Relaxed surfaces of Li2Cu2ZrSe4 (C2/m)

Miller indices refer to the conventional cell with roughly a = 14.2 Å, b = 3.8 Å, c = 7.4 Å, beta = 119.3°. A slab's termination, or an adsorbate's site, needn't be the most stable one. Unless it was free, the lattice is the bulk crystal's, which may come from another functional.

A (001) slab with Cu2Se4Zr beyond the crystal's formula (8 Cu, 6 Li, 16 Se and 4 Zr atoms), relaxed in r2SCAN+rVV10:
34
Lattice="7.3278 0 0 -1.9736 7.3453 0 0 0 27.3667" pbc="T T F"
Li 0.747 0.194 8.368
Se 2.11 2.509 8.759
Se 1.096 6.231 8.761
Se 5.796 1.539 9.078
Se 4.773 5.244 9.085
Zr 3.549 0.954 10.417
Zr 2.475 4.609 10.372
Cu 0.445 2.103 10.462
Cu 5.501 3.445 10.544
Cu -0.556 5.743 10.46
Cu 4.496 7.12 10.619
Se 1.217 0.327 11.947
Se 0.226 4.001 11.935
Se 3.784 3.004 12.162
Se 2.774 6.64 12.191
Li -0.229 1.893 13.559
Li -1.238 5.586 13.553
Li 3.217 0.878 13.808
Li 2.252 4.531 13.813
Se 5.568 3.477 15.176
Se 4.558 7.113 15.204
Se 1.771 2.445 15.42
Se 0.788 6.116 15.431
Cu 3.846 2.997 16.748
Cu 2.84 6.672 16.823
Cu 2.543 0.669 16.905
Zr 6.766 1.817 16.949
Cu 1.57 4.374 16.907
Zr -1.461 5.508 16.995
Se 4.52 1.233 18.289
Se 3.569 4.873 18.282
Se 0.878 0.263 18.608
Se -0.082 3.886 18.606
Li 2.241 2.577 18.999

A (001) slab with Cu2Se4Zr beyond the crystal's formula (4 Cu, 2 Li, 8 Se and 2 Zr atoms), relaxed in r2SCAN+rVV10:
16
Lattice="3.8029 0 0 1.9015 7.0768 0 0 0 24.7854" pbc="T T F"
Se 1.901 2.707 7.464
Se 3.803 5.996 7.793
Cu 1.901 0.968 9.111
Zr 3.803 3.609 9.062
Cu 1.901 6.184 9.271
Se 3.803 1.232 10.61
Se 1.901 4.407 10.89
Li 1.901 0.229 12.287
Li 3.803 3.375 12.498
Se 1.901 6.275 13.896
Se 1.901 2.373 14.175
Cu 1.901 4.497 15.514
Cu 3.803 2.636 15.675
Zr 3.803 7.073 15.723
Se 3.803 4.685 16.992
Se 3.803 0.898 17.321

A (001) slab (4 Cu, 4 Li, 8 Se and 2 Zr atoms), relaxed in r2SCAN+rVV10:
18
Lattice="3.8029 0 0 1.9015 7.0768 0 0 0 27.3667" pbc="T T F"
Li 3.803 0.717 8.477
Se 1.901 2.653 8.752
Se 3.803 5.963 9.069
Zr 3.803 3.638 10.441
Cu 1.901 0.962 10.5
Cu 1.901 6.195 10.634
Se 3.803 1.286 11.975
Se 1.901 4.415 12.183
Li 1.901 0.307 13.512
Li 3.803 3.297 13.855
Se 1.901 6.266 15.183
Se 1.901 2.319 15.392
Cu 1.901 4.486 16.733
Cu 3.803 2.642 16.866
Zr 3.803 7.043 16.926
Se 3.803 4.718 18.298
Se 3.803 0.952 18.615
Li 1.901 2.888 18.889

A (001) slab with Cu2Se4Zr beyond the crystal's formula (8 Cu, 6 Li, 16 Se and 4 Zr atoms), relaxed in r2SCAN+rVV10:
34
Lattice="7.3278 0 0 -1.9736 7.3453 0 0 0 28.1334" pbc="T T F"
Li 2.825 4.698 7.928
Se 2.13 2.571 9.144
Se 1.152 6.194 9.142
Se 5.78 1.561 9.444
Se 4.767 5.224 9.5
Zr 3.548 0.956 10.745
Cu 0.428 2.124 10.776
Cu -0.525 5.732 10.788
Cu 5.467 3.419 10.945
Zr 2.493 4.612 10.917
Cu 4.487 7.146 10.944
Se 1.213 0.332 12.248
Se 0.199 3.992 12.328
Se 3.783 2.966 12.593
Se 2.795 6.685 12.589
Li -0.183 1.895 13.948
Li -1.254 5.603 13.856
Li 3.171 0.877 14.185
Li 2.268 4.513 14.278
Se 5.547 3.432 15.544
Se 4.559 7.151 15.54
Se 0.815 6.125 15.806
Se 1.774 2.44 15.885
Cu 3.855 2.971 17.189
Zr -1.479 5.505 17.216
Cu 2.875 6.698 17.188
Cu 1.539 4.385 17.345
Cu 2.559 0.647 17.357
Zr 6.768 1.816 17.388
Se 3.575 4.893 18.633
Se 4.535 1.211 18.689
Se 0.857 0.2 18.989
Se -0.138 3.923 18.991
Li 5.517 5.419 20.205
